Relaxed structures from a DFT study of these cases:
- a 2-atom Rh cluster on fluorinated α-Al2O3(0001), with 15.3 bridging F per nm²
- a single Rh adatom on fluorinated α-Al2O3(0001), with 15.3 bridging F per nm²
- a 3-atom Rh cluster on fluorinated α-Al2O3(0001), with 15.3 bridging F per nm²
- a 4-atom Rh cluster on fluorinated α-Al2O3(0001), with 15.3 bridging F per nm²
- a 5-atom Rh cluster on fluorinated α-Al2O3(0001), with 15.3 bridging F per nm²
- a 6-atom Rh cluster on fluorinated α-Al2O3(0001), with 15.3 bridging F per nm²

They can include metastable forms and reference structures, such as a clean host or a free molecule. Learned potentials proposed many of the starting structures, and made any amorphous part.

A slab (Al42F42O42Rh3, net moment 3 μB), relaxed in r2SCAN+rVV10 with the first 28 atoms held:
129
Lattice="12.5758 0 0 -6.2879 10.891 0 0 0 24.8" pbc="T T F"
F 10.911 0.64 2
F 1.388 1.123 2
F 3.873 1.349 2
F 6.419 2.195 2
F 9.472 2.679 2
F -0.618 2.905 2
F 1.928 3.751 2
F 4.981 4.235 2
F 7.466 4.461 2
F -2.564 5.307 2
F 0.489 5.791 2
F 2.975 6.017 2
F 5.521 6.863 2
F -4.002 7.347 2
F -1.516 7.573 2
F 1.03 8.419 2
F 4.082 8.903 2
F 6.568 9.129 2
F -3.462 9.975 2
F -0.409 10.458 2
F 2.077 10.684 2
Al 5.39 1.037 2.824
Al 0.899 2.593 2.824
Al 8.984 4.149 2.824
Al 4.492 5.705 2.824
Al 0.001 7.261 2.824
Al -4.49 8.817 2.824
Al 3.594 10.373 2.824
Al 6.289 3.631 3.15
Al 2.696 0.518 3.15
Al 10.78 2.075 3.15
Al 1.797 5.187 3.15
Al -2.694 6.742 3.15
Al 5.39 8.298 3.15
Al 0.899 9.853 3.15
O 4.28 0.076 4.066
O 6.778 0.556 4.065
O 9.605 0.924 4.066
O -0.211 1.632 4.066
O 2.286 2.112 4.066
O 5.113 2.479 4.066
O 7.873 3.188 4.064
O 10.371 3.669 4.066
O 0.622 4.035 4.066
O 3.382 4.744 4.065
O 5.88 5.224 4.065
O 8.706 5.591 4.066
O -1.11 6.3 4.065
O 1.388 6.78 4.065
O 4.215 7.147 4.065
O 6.975 7.856 4.066
O -3.103 8.336 4.065
O -0.276 8.703 4.065
O 2.484 9.412 4.066
O 4.981 9.892 4.066
O -4.767 10.259 4.067
Al 0.001 -0.001 4.882
Al 8.084 1.556 4.879
Al 3.594 3.112 4.879
Al -0.897 4.669 4.883
Al 7.186 6.224 4.882
Al 2.695 7.779 4.883
Al -1.795 9.334 4.881
Al 5.391 1.036 5.425
Al 0.9 2.595 5.425
Al 8.983 4.153 5.423
Al 4.492 5.706 5.425
Al 0.002 7.26 5.425
Al -4.49 8.815 5.425
Al 3.593 10.371 5.425
O 8.362 0.114 6.242
O 11.19 0.482 6.242
O 1.112 0.965 6.248
O 3.87 1.669 6.243
O 6.696 2.038 6.241
O 9.192 2.518 6.238
O -0.623 3.224 6.24
O 2.208 3.592 6.244
O 4.709 4.073 6.239
O 7.464 4.781 6.241
O -2.285 5.148 6.244
O 0.214 5.628 6.24
O 2.972 6.336 6.241
O 5.8 6.706 6.241
O 8.299 7.184 6.241
O -1.519 7.892 6.241
O 1.308 8.262 6.241
O 3.808 8.74 6.241
O 6.566 9.449 6.242
O -3.182 9.816 6.239
O -0.684 10.296 6.242
Al 10.77 2.077 7.144
Al 2.7 0.512 7.156
Al 6.292 3.633 7.165
Al 1.798 5.188 7.169
Al -2.694 6.741 7.167
Al 5.39 8.297 7.167
Al 0.9 9.853 7.166
Al 8.081 1.555 7.476
Al 3.601 3.121 7.471
Al -0.895 4.669 7.481
Al 7.188 6.225 7.478
Al 2.696 7.779 7.479
Al -1.793 9.332 7.478
Al -6.284 10.885 7.481
F 7.054 0.401 8.312
F 9.6 1.245 8.308
F -0.503 1.47 8.309
F 2.587 1.954 8.325
F 5.111 2.797 8.312
F 7.603 3.026 8.311
F -1.925 3.507 8.313
F 0.622 4.349 8.303
F 3.115 4.584 8.309
F 6.157 5.069 8.31
F 8.702 5.907 8.311
F -1.382 6.138 8.311
F 1.663 6.626 8.31
F 4.212 7.463 8.31
F 6.703 7.695 8.31
F -2.827 8.181 8.31
F -0.279 9.019 8.311
F 2.213 9.251 8.31
F 5.256 9.737 8.311
F -4.764 10.577 8.306
F -2.278 10.806 8.31
Rh -0.264 2.075 10.815
Rh 2.067 1.953 10.888
Rh 0.855 2.307 12.859

A slab (Al42F42O42Rh3, net moment 5 μB), relaxed in r2SCAN+rVV10 with the first 28 atoms held:
129
Lattice="12.5758 0 0 -6.2879 10.891 0 0 0 24.8" pbc="T T F"
F 10.911 0.64 2
F 1.388 1.123 2
F 3.873 1.349 2
F 6.419 2.195 2
F 9.472 2.679 2
F -0.618 2.905 2
F 1.928 3.751 2
F 4.981 4.235 2
F 7.466 4.461 2
F -2.564 5.307 2
F 0.489 5.791 2
F 2.975 6.017 2
F 5.521 6.863 2
F -4.002 7.347 2
F -1.516 7.573 2
F 1.03 8.419 2
F 4.082 8.903 2
F 6.568 9.129 2
F -3.462 9.975 2
F -0.409 10.458 2
F 2.077 10.684 2
Al 5.39 1.037 2.824
Al 0.899 2.593 2.824
Al 8.984 4.149 2.824
Al 4.492 5.705 2.824
Al 0.001 7.261 2.824
Al -4.49 8.817 2.824
Al 3.594 10.373 2.824
Al 2.695 0.519 3.153
Al 10.781 2.074 3.153
Al 6.288 3.631 3.152
Al 1.797 5.186 3.152
Al -2.694 6.742 3.152
Al 5.391 8.298 3.152
Al 0.899 9.854 3.152
O 4.28 0.076 4.066
O 6.778 0.556 4.065
O 9.604 0.924 4.065
O -0.211 1.632 4.067
O 2.286 2.112 4.066
O 5.113 2.48 4.066
O 7.873 3.187 4.065
O 10.371 3.667 4.066
O 0.621 4.036 4.065
O 3.381 4.744 4.066
O 5.879 5.223 4.065
O 8.706 5.59 4.066
O -1.11 6.3 4.065
O 1.388 6.781 4.066
O 4.215 7.147 4.065
O 6.976 7.855 4.064
O -3.102 8.335 4.065
O -0.275 8.704 4.067
O 2.483 9.412 4.066
O 4.981 9.892 4.067
O -4.767 10.259 4.065
Al 8.085 1.555 4.875
Al 3.592 3.113 4.881
Al -0.897 4.668 4.881
Al 7.186 6.224 4.881
Al 2.696 7.78 4.881
Al -1.796 9.335 4.881
Al -6.285 10.89 4.887
Al 5.387 1.04 5.423
Al 0.898 2.592 5.426
Al 8.983 4.15 5.426
Al 4.492 5.705 5.425
Al 0.001 7.26 5.426
Al -4.49 8.817 5.426
Al 3.596 10.371 5.426
O 8.361 0.113 6.242
O 11.186 0.483 6.243
O 1.111 0.962 6.244
O 3.868 1.669 6.242
O 6.695 2.038 6.242
O 9.197 2.515 6.242
O -0.622 3.226 6.24
O 2.205 3.595 6.241
O 4.703 4.074 6.242
O 7.463 4.779 6.242
O -2.286 5.15 6.241
O 0.214 5.629 6.243
O 2.969 6.335 6.239
O 5.802 6.704 6.237
O 8.3 7.184 6.24
O -1.518 7.893 6.243
O 1.307 8.262 6.247
O 3.804 8.739 6.242
O 6.567 9.448 6.235
O -3.181 9.819 6.24
O -0.685 10.299 6.241
Al 0.892 9.855 7.149
Al 2.694 0.519 7.164
Al 10.783 2.075 7.16
Al 6.285 3.634 7.163
Al 1.795 5.186 7.164
Al -2.694 6.742 7.163
Al 5.395 8.294 7.162
Al 8.078 1.564 7.466
Al 3.592 3.112 7.477
Al -0.899 4.667 7.477
Al 7.188 6.224 7.478
Al 2.702 7.773 7.478
Al -1.799 9.335 7.478
Al -6.287 10.889 7.488
F 7.067 0.399 8.319
F 9.589 1.239 8.313
F -0.488 1.474 8.308
F 2.565 1.957 8.312
F 5.107 2.799 8.31
F 7.596 3.025 8.311
F -1.931 3.511 8.308
F 0.615 4.355 8.312
F 3.106 4.581 8.311
F 6.158 5.069 8.311
F 8.703 5.907 8.308
F -1.384 6.136 8.31
F 1.664 6.627 8.31
F 4.215 7.453 8.303
F 6.707 7.692 8.307
F -2.822 8.178 8.312
F -0.279 9.027 8.308
F 2.208 9.253 8.317
F 5.254 9.726 8.283
F -4.768 10.577 8.311
F -2.277 10.807 8.308
Rh 3.201 10.365 10.523
Rh 11.486 0.242 11.804
Rh 4.465 8.944 11.992

A slab (Al42F42O42Rh3, net moment 5 μB), relaxed in r2SCAN+rVV10 with the first 28 atoms held:
129
Lattice="12.5758 0 0 -6.2879 10.891 0 0 0 24.8" pbc="T T F"
F 10.911 0.64 2
F 1.388 1.123 2
F 3.873 1.349 2
F 6.419 2.195 2
F 9.472 2.679 2
F -0.618 2.905 2
F 1.928 3.751 2
F 4.981 4.235 2
F 7.466 4.461 2
F -2.564 5.307 2
F 0.489 5.791 2
F 2.975 6.017 2
F 5.521 6.863 2
F -4.002 7.347 2
F -1.516 7.573 2
F 1.03 8.419 2
F 4.082 8.903 2
F 6.568 9.129 2
F -3.462 9.975 2
F -0.409 10.458 2
F 2.077 10.684 2
Al 5.39 1.037 2.824
Al 0.899 2.593 2.824
Al 8.984 4.149 2.824
Al 4.492 5.705 2.824
Al 0.001 7.261 2.824
Al -4.49 8.817 2.824
Al 3.594 10.373 2.824
Al 2.696 0.518 3.153
Al 10.78 2.075 3.152
Al 6.289 3.63 3.152
Al 1.797 5.186 3.152
Al -2.693 6.743 3.152
Al 5.391 8.298 3.151
Al 0.899 9.854 3.152
O 4.28 0.076 4.067
O 6.778 0.556 4.065
O 9.605 0.924 4.066
O -0.212 1.632 4.065
O 2.287 2.112 4.066
O 5.113 2.48 4.065
O 7.873 3.188 4.065
O 10.371 3.667 4.065
O 0.622 4.035 4.066
O 3.381 4.744 4.066
O 5.88 5.225 4.067
O 8.707 5.591 4.066
O -1.109 6.299 4.064
O 1.389 6.779 4.065
O 4.216 7.148 4.067
O 6.974 7.856 4.066
O -3.103 8.336 4.067
O -0.275 8.704 4.065
O 2.483 9.412 4.066
O 4.981 9.891 4.065
O -4.768 10.259 4.066
Al 0.001 0 4.877
Al 8.084 1.556 4.881
Al 3.594 3.112 4.88
Al -0.898 4.668 4.881
Al 7.188 6.224 4.88
Al 2.694 7.779 4.88
Al -1.794 9.334 4.887
Al 5.39 1.036 5.426
Al 0.899 2.595 5.425
Al 8.984 4.149 5.425
Al 4.493 5.705 5.426
Al 0.001 7.261 5.425
Al -4.488 8.816 5.426
Al 3.591 10.375 5.424
O 8.36 0.113 6.241
O 11.188 0.48 6.244
O 1.111 0.961 6.241
O 3.87 1.671 6.24
O 6.697 2.038 6.241
O 9.196 2.517 6.242
O -0.622 3.223 6.241
O 2.206 3.596 6.24
O 4.706 4.073 6.241
O 7.462 4.778 6.24
O -2.283 5.148 6.239
O 0.216 5.628 6.241
O 2.973 6.338 6.243
O 5.799 6.707 6.248
O 8.294 7.182 6.242
O -1.516 7.893 6.237
O 1.31 8.262 6.241
O 3.806 8.743 6.241
O 6.564 9.446 6.243
O -3.184 9.819 6.243
O -0.685 10.297 6.243
Al 5.382 8.3 7.149
Al 2.698 0.52 7.159
Al 10.778 2.077 7.163
Al 6.287 3.628 7.163
Al 1.797 5.187 7.163
Al -2.69 6.74 7.162
Al 0.897 9.854 7.164
Al -0.002 0.006 7.47
Al 8.084 1.555 7.477
Al 3.593 3.113 7.475
Al -0.896 4.667 7.477
Al 7.193 6.215 7.476
Al 2.692 7.779 7.478
Al -1.796 9.334 7.489
F 7.056 0.401 8.312
F 9.599 1.242 8.311
F -0.487 1.469 8.311
F 2.561 1.958 8.307
F 5.107 2.797 8.31
F 7.597 3.023 8.311
F -1.927 3.513 8.31
F 0.619 4.35 8.309
F 3.109 4.581 8.31
F 6.159 5.068 8.311
F 8.706 5.896 8.302
F -1.375 6.137 8.305
F 1.666 6.625 8.31
F 4.212 7.472 8.31
F 6.698 7.691 8.322
F -2.831 8.17 8.283
F -0.276 9.02 8.31
F 2.213 9.25 8.309
F 5.272 9.732 8.319
F -4.777 10.578 8.308
F -2.279 10.815 8.306
Rh -4.934 8.629 10.592
Rh -2.934 9.742 11.619
Rh -3.364 7.475 11.943

A slab (Al42F42O42Rh3, net moment 3 μB), relaxed in r2SCAN+rVV10 with the first 28 atoms held:
129
Lattice="12.5758 0 0 -6.2879 10.891 0 0 0 24.8" pbc="T T F"
F 10.911 0.64 2
F 1.388 1.123 2
F 3.873 1.349 2
F 6.419 2.195 2
F 9.472 2.679 2
F -0.618 2.905 2
F 1.928 3.751 2
F 4.981 4.235 2
F 7.466 4.461 2
F -2.564 5.307 2
F 0.489 5.791 2
F 2.975 6.017 2
F 5.521 6.863 2
F -4.002 7.347 2
F -1.516 7.573 2
F 1.03 8.419 2
F 4.082 8.903 2
F 6.568 9.129 2
F -3.462 9.975 2
F -0.409 10.458 2
F 2.077 10.684 2
Al 5.39 1.037 2.824
Al 0.899 2.593 2.824
Al 8.984 4.149 2.824
Al 4.492 5.705 2.824
Al 0.001 7.261 2.824
Al -4.49 8.817 2.824
Al 3.594 10.373 2.824
Al 2.696 0.518 3.151
Al 10.78 2.075 3.151
Al 6.289 3.63 3.151
Al 1.797 5.186 3.151
Al -2.694 6.742 3.151
Al 5.391 8.299 3.151
Al 0.899 9.854 3.151
O 4.28 0.075 4.064
O 6.778 0.556 4.065
O 9.604 0.923 4.064
O -0.211 1.632 4.065
O 2.287 2.114 4.065
O 5.113 2.479 4.064
O 7.873 3.188 4.065
O 10.372 3.669 4.064
O 0.622 4.035 4.066
O 3.382 4.743 4.065
O 5.88 5.224 4.064
O 8.706 5.591 4.065
O -1.11 6.299 4.064
O 1.389 6.78 4.064
O 4.214 7.147 4.064
O 6.975 7.855 4.064
O -3.103 8.336 4.065
O -0.277 8.703 4.065
O 2.484 9.411 4.066
O 4.981 9.891 4.066
O -4.769 10.259 4.064
Al 0.001 0.001 4.882
Al 8.085 1.556 4.883
Al 3.595 3.111 4.88
Al -0.899 4.668 4.882
Al 7.187 6.224 4.881
Al 2.695 7.779 4.88
Al -1.796 9.335 4.883
Al 5.39 1.036 5.424
Al 0.899 2.593 5.426
Al 8.984 4.149 5.425
Al 4.493 5.704 5.422
Al -0.001 7.263 5.423
Al -4.489 8.817 5.423
Al 3.593 10.373 5.426
O 8.361 0.113 6.242
O 11.188 0.481 6.242
O 1.111 0.961 6.242
O 3.869 1.667 6.24
O 6.697 2.037 6.24
O 9.197 2.517 6.241
O -0.62 3.225 6.242
O 2.207 3.595 6.246
O 4.703 4.073 6.242
O 7.463 4.781 6.242
O -2.285 5.15 6.241
O 0.211 5.63 6.238
O 2.973 6.335 6.241
O 5.799 6.707 6.239
O 8.299 7.185 6.241
O -1.519 7.893 6.241
O 1.307 8.263 6.24
O 3.807 8.739 6.246
O 6.567 9.449 6.239
O -3.184 9.817 6.241
O -0.685 10.296 6.241
Al 2.693 0.516 7.165
Al 10.78 2.075 7.165
Al 6.29 3.627 7.158
Al 1.789 5.189 7.152
Al -2.692 6.742 7.165
Al 5.397 8.301 7.154
Al 0.897 9.857 7.166
Al 12.574 0 7.478
Al 8.085 1.558 7.479
Al 3.596 3.102 7.474
Al -0.898 4.667 7.479
Al 7.192 6.226 7.476
Al 2.686 7.783 7.475
Al -1.796 9.335 7.478
F 7.054 0.404 8.309
F 9.601 1.242 8.309
F -0.487 1.467 8.311
F 2.562 1.956 8.31
F 5.11 2.8 8.307
F 7.598 3.031 8.305
F -1.926 3.511 8.311
F 0.624 4.352 8.303
F 3.121 4.587 8.31
F 6.145 5.074 8.301
F 8.703 5.909 8.309
F -1.38 6.138 8.307
F 1.663 6.62 8.302
F 4.21 7.449 8.308
F 6.698 7.693 8.306
F -2.827 8.18 8.308
F -0.28 9.021 8.308
F 2.211 9.251 8.308
F 5.255 9.73 8.305
F -4.774 10.575 8.31
F -2.283 10.805 8.309
Rh 4.227 5.783 10.332
Rh 4.869 6.806 12.341
Rh 3.733 4.771 12.392

A slab (Al42F42O42Rh3, net moment 5 μB), relaxed in r2SCAN+rVV10 with the first 28 atoms held:
129
Lattice="12.5758 0 0 -6.2879 10.891 0 0 0 24.8" pbc="T T F"
F 10.911 0.64 2
F 1.388 1.123 2
F 3.873 1.349 2
F 6.419 2.195 2
F 9.472 2.679 2
F -0.618 2.905 2
F 1.928 3.751 2
F 4.981 4.235 2
F 7.466 4.461 2
F -2.564 5.307 2
F 0.489 5.791 2
F 2.975 6.017 2
F 5.521 6.863 2
F -4.002 7.347 2
F -1.516 7.573 2
F 1.03 8.419 2
F 4.082 8.903 2
F 6.568 9.129 2
F -3.462 9.975 2
F -0.409 10.458 2
F 2.077 10.684 2
Al 5.39 1.037 2.824
Al 0.899 2.593 2.824
Al 8.984 4.149 2.824
Al 4.492 5.705 2.824
Al 0.001 7.261 2.824
Al -4.49 8.817 2.824
Al 3.594 10.373 2.824
Al 2.696 0.519 3.152
Al 10.78 2.075 3.152
Al 6.289 3.631 3.152
Al 1.798 5.187 3.152
Al -2.694 6.743 3.152
Al 5.39 8.297 3.152
Al 0.899 9.853 3.153
O 4.279 0.076 4.066
O 6.778 0.556 4.066
O 9.605 0.925 4.066
O -0.211 1.632 4.065
O 2.287 2.112 4.066
O 5.114 2.48 4.065
O 7.874 3.188 4.066
O 10.372 3.667 4.067
O 0.622 4.035 4.065
O 3.382 4.744 4.065
O 5.88 5.224 4.065
O 8.707 5.591 4.066
O -1.11 6.3 4.065
O 1.388 6.779 4.065
O 4.214 7.148 4.066
O 6.975 7.856 4.066
O -3.103 8.336 4.066
O -0.277 8.703 4.064
O 2.484 9.412 4.067
O 4.982 9.892 4.065
O -4.768 10.26 4.066
Al 0.001 0 4.876
Al 8.085 1.555 4.88
Al 3.595 3.113 4.881
Al -0.897 4.669 4.881
Al 7.187 6.224 4.881
Al 2.694 7.779 4.886
Al -1.795 9.335 4.882
Al 5.391 1.037 5.425
Al 0.903 2.595 5.423
Al 8.983 4.15 5.426
Al 4.491 5.706 5.426
Al 0 7.26 5.426
Al -4.49 8.816 5.426
Al 3.592 10.371 5.426
O 8.361 0.117 6.242
O 11.189 0.484 6.241
O 1.114 0.963 6.242
O 3.871 1.669 6.242
O 6.697 2.041 6.239
O 9.198 2.516 6.246
O -0.618 3.224 6.24
O 2.207 3.595 6.241
O 4.706 4.074 6.241
O 7.464 4.781 6.242
O -2.285 5.148 6.243
O 0.213 5.627 6.241
O 2.973 6.336 6.243
O 5.8 6.706 6.241
O 8.299 7.184 6.241
O -1.521 7.891 6.241
O 1.307 8.259 6.237
O 3.809 8.741 6.243
O 6.564 9.449 6.243
O -3.185 9.818 6.242
O -0.686 10.295 6.239
Al 10.786 2.08 7.147
Al 2.7 0.52 7.164
Al 6.289 3.633 7.163
Al 1.798 5.187 7.164
Al -2.694 6.742 7.164
Al 5.388 8.295 7.162
Al 0.895 9.851 7.164
Al 0.01 0.002 7.468
Al 8.076 1.555 7.476
Al 3.595 3.114 7.477
Al -0.896 4.67 7.478
Al 7.187 6.226 7.478
Al 2.694 7.779 7.487
Al -1.796 9.334 7.478
F 7.042 0.406 8.303
F 9.604 1.241 8.315
F -0.493 1.46 8.317
F 2.566 1.958 8.31
F 5.11 2.799 8.31
F 7.601 3.025 8.311
F -1.923 3.506 8.308
F 0.617 4.349 8.309
F 3.109 4.581 8.311
F 6.158 5.07 8.311
F 8.701 5.91 8.31
F -1.384 6.136 8.312
F 1.662 6.621 8.308
F 4.216 7.464 8.307
F 6.702 7.697 8.308
F -2.828 8.18 8.31
F -0.284 9.021 8.311
F 2.204 9.255 8.288
F 5.262 9.747 8.315
F -4.77 10.579 8.311
F -2.28 10.804 8.311
Rh 3.766 10.8 10.517
Rh 1.705 10.42 11.784
Rh 3.419 8.892 12.017

A slab (Al42F42O42Rh3, net moment 3 μB), relaxed in r2SCAN+rVV10 with the first 28 atoms held:
129
Lattice="12.5758 0 0 -6.2879 10.891 0 0 0 24.8" pbc="T T F"
F 10.911 0.64 2
F 1.388 1.123 2
F 3.873 1.349 2
F 6.419 2.195 2
F 9.472 2.679 2
F -0.618 2.905 2
F 1.928 3.751 2
F 4.981 4.235 2
F 7.466 4.461 2
F -2.564 5.307 2
F 0.489 5.791 2
F 2.975 6.017 2
F 5.521 6.863 2
F -4.002 7.347 2
F -1.516 7.573 2
F 1.03 8.419 2
F 4.082 8.903 2
F 6.568 9.129 2
F -3.462 9.975 2
F -0.409 10.458 2
F 2.077 10.684 2
Al 5.39 1.037 2.824
Al 0.899 2.593 2.824
Al 8.984 4.149 2.824
Al 4.492 5.705 2.824
Al 0.001 7.261 2.824
Al -4.49 8.817 2.824
Al 3.594 10.373 2.824
Al 2.696 0.518 3.151
Al 10.78 2.075 3.151
Al 6.289 3.63 3.15
Al 1.797 5.186 3.15
Al -2.694 6.743 3.151
Al 5.391 8.298 3.15
Al 0.898 9.854 3.151
O 4.28 0.076 4.065
O 6.779 0.557 4.064
O 9.605 0.924 4.065
O -0.212 1.632 4.065
O 2.286 2.113 4.065
O 5.114 2.48 4.064
O 7.874 3.187 4.065
O 10.371 3.668 4.065
O 0.621 4.036 4.065
O 3.382 4.743 4.065
O 5.88 5.224 4.065
O 8.706 5.59 4.065
O -1.109 6.299 4.064
O 1.389 6.779 4.064
O 4.215 7.147 4.065
O 6.974 7.856 4.064
O -3.103 8.336 4.065
O -0.277 8.703 4.065
O 2.485 9.412 4.065
O 4.982 9.892 4.065
O -4.768 10.259 4.064
Al 0.002 0 4.88
Al 8.085 1.556 4.879
Al 3.594 3.111 4.88
Al -0.898 4.668 4.88
Al 7.187 6.224 4.88
Al 2.695 7.779 4.879
Al -1.796 9.335 4.889
Al 5.389 1.036 5.425
Al 0.899 2.594 5.424
Al 8.983 4.149 5.424
Al 4.492 5.705 5.424
Al 0 7.263 5.425
Al -4.489 8.816 5.425
Al 3.595 10.372 5.424
O 8.362 0.113 6.241
O 11.189 0.482 6.242
O 1.111 0.962 6.241
O 3.869 1.674 6.236
O 6.697 2.037 6.243
O 9.197 2.517 6.243
O -0.621 3.225 6.243
O 2.204 3.596 6.241
O 4.705 4.074 6.243
O 7.463 4.778 6.242
O -2.286 5.149 6.241
O 0.213 5.63 6.242
O 2.973 6.336 6.242
O 5.798 6.705 6.242
O 8.295 7.18 6.236
O -1.519 7.891 6.24
O 1.314 8.261 6.235
O 3.81 8.741 6.241
O 6.567 9.448 6.242
O -3.184 9.818 6.241
O -0.684 10.297 6.241
Al 2.696 0.52 7.158
Al 10.78 2.075 7.163
Al 6.287 3.629 7.163
Al 1.797 5.188 7.162
Al -2.696 6.743 7.157
Al 5.392 8.297 7.162
Al 0.9 9.852 7.156
Al 0.002 0 7.474
Al 8.085 1.555 7.474
Al 3.592 3.112 7.474
Al -0.898 4.669 7.474
Al 7.187 6.222 7.474
Al 2.697 7.781 7.473
Al -1.796 9.335 7.495
F 7.058 0.398 8.314
F 9.599 1.244 8.312
F -0.486 1.467 8.312
F 2.559 1.96 8.307
F 5.106 2.798 8.312
F 7.596 3.02 8.314
F -1.925 3.513 8.312
F 0.615 4.359 8.313
F 3.106 4.581 8.311
F 6.159 5.067 8.312
F 8.702 5.903 8.306
F -1.386 6.136 8.315
F 1.668 6.627 8.312
F 4.211 7.467 8.311
F 6.702 7.69 8.312
F -2.85 8.176 8.288
F -0.263 9 8.284
F 2.216 9.252 8.306
F 5.264 9.736 8.313
F -4.771 10.58 8.313
F -2.274 10.828 8.288
Rh -1.231 8.076 11.354
Rh -0.906 10.395 11.372
Rh -3.074 9.515 11.47

A slab (Al42F42O42Rh3, net moment 3 μB), relaxed in PBEsol with the first 28 atoms held:
129
Lattice="12.5758 0 0 -6.2879 10.891 0 0 0 24.8" pbc="T T F"
F 10.911 0.64 2
F 1.388 1.123 2
F 3.873 1.349 2
F 6.419 2.195 2
F 9.472 2.679 2
F -0.618 2.905 2
F 1.928 3.751 2
F 4.981 4.235 2
F 7.466 4.461 2
F -2.564 5.307 2
F 0.489 5.791 2
F 2.975 6.017 2
F 5.521 6.863 2
F -4.002 7.347 2
F -1.516 7.573 2
F 1.03 8.419 2
F 4.082 8.903 2
F 6.568 9.129 2
F -3.462 9.975 2
F -0.409 10.458 2
F 2.077 10.684 2
Al 5.39 1.037 2.824
Al 0.899 2.593 2.824
Al 8.984 4.149 2.824
Al 4.492 5.705 2.824
Al 0.001 7.261 2.824
Al -4.49 8.817 2.824
Al 3.594 10.373 2.824
Al 2.696 0.518 3.168
Al 10.78 2.075 3.167
Al 6.289 3.63 3.167
Al 1.797 5.186 3.167
Al -2.694 6.743 3.167
Al 5.391 8.298 3.167
Al 0.898 9.854 3.167
O 4.281 0.077 4.081
O 6.777 0.556 4.079
O 9.605 0.923 4.079
O -0.211 1.633 4.079
O 2.285 2.113 4.078
O 5.114 2.479 4.078
O 7.874 3.188 4.079
O 10.37 3.668 4.079
O 0.621 4.035 4.079
O 3.383 4.744 4.079
O 5.879 5.224 4.079
O 8.707 5.59 4.078
O -1.109 6.3 4.079
O 1.388 6.779 4.078
O 4.215 7.146 4.078
O 6.975 7.856 4.078
O -3.104 8.335 4.081
O -0.275 8.702 4.081
O 2.485 9.413 4.079
O 4.981 9.892 4.079
O -4.767 10.258 4.079
Al 0.002 0 4.903
Al 8.085 1.556 4.902
Al 3.594 3.111 4.903
Al -0.898 4.668 4.902
Al 7.187 6.224 4.903
Al 2.695 7.78 4.903
Al -1.796 9.335 4.913
Al 5.389 1.036 5.439
Al 0.899 2.594 5.438
Al 8.983 4.149 5.438
Al 4.492 5.705 5.438
Al 0 7.262 5.439
Al -4.489 8.816 5.439
Al 3.595 10.372 5.438
O 8.36 0.113 6.265
O 11.189 0.483 6.266
O 1.112 0.96 6.265
O 3.868 1.673 6.262
O 6.697 2.038 6.266
O 9.197 2.516 6.266
O -0.621 3.225 6.266
O 2.205 3.597 6.265
O 4.705 4.073 6.266
O 7.462 4.779 6.266
O -2.285 5.151 6.265
O 0.214 5.628 6.265
O 2.972 6.336 6.266
O 5.799 6.705 6.266
O 8.296 7.18 6.261
O -1.52 7.892 6.265
O 1.313 8.262 6.26
O 3.81 8.74 6.265
O 6.565 9.448 6.266
O -3.183 9.819 6.265
O -0.684 10.296 6.265
Al 2.697 0.519 7.188
Al 10.78 2.075 7.19
Al 6.288 3.63 7.189
Al 1.798 5.188 7.189
Al -2.696 6.744 7.188
Al 5.392 8.297 7.189
Al 0.899 9.852 7.187
Al 0.002 0 7.504
Al 8.085 1.555 7.504
Al 3.592 3.113 7.505
Al -0.898 4.669 7.504
Al 7.187 6.222 7.505
Al 2.698 7.781 7.504
Al -1.796 9.335 7.528
F 2.559 1.96 8.349
F 8.703 5.902 8.347
F -2.839 8.171 8.343
F -0.266 9.013 8.341
F 2.217 9.253 8.347
F -2.282 10.821 8.342
F 7.055 0.4 8.354
F 9.601 1.242 8.352
F -0.485 1.47 8.351
F 5.108 2.796 8.351
F 7.598 3.024 8.353
F -1.928 3.512 8.351
F 0.618 4.355 8.352
F 3.107 4.583 8.352
F 6.157 5.066 8.352
F -1.384 6.137 8.355
F 1.666 6.626 8.352
F 4.213 7.466 8.352
F 6.702 7.693 8.351
F 5.261 9.735 8.352
F -4.771 10.578 8.353
Rh -1.251 8.079 11.711
Rh -0.924 10.392 11.731
Rh -3.087 9.517 11.836
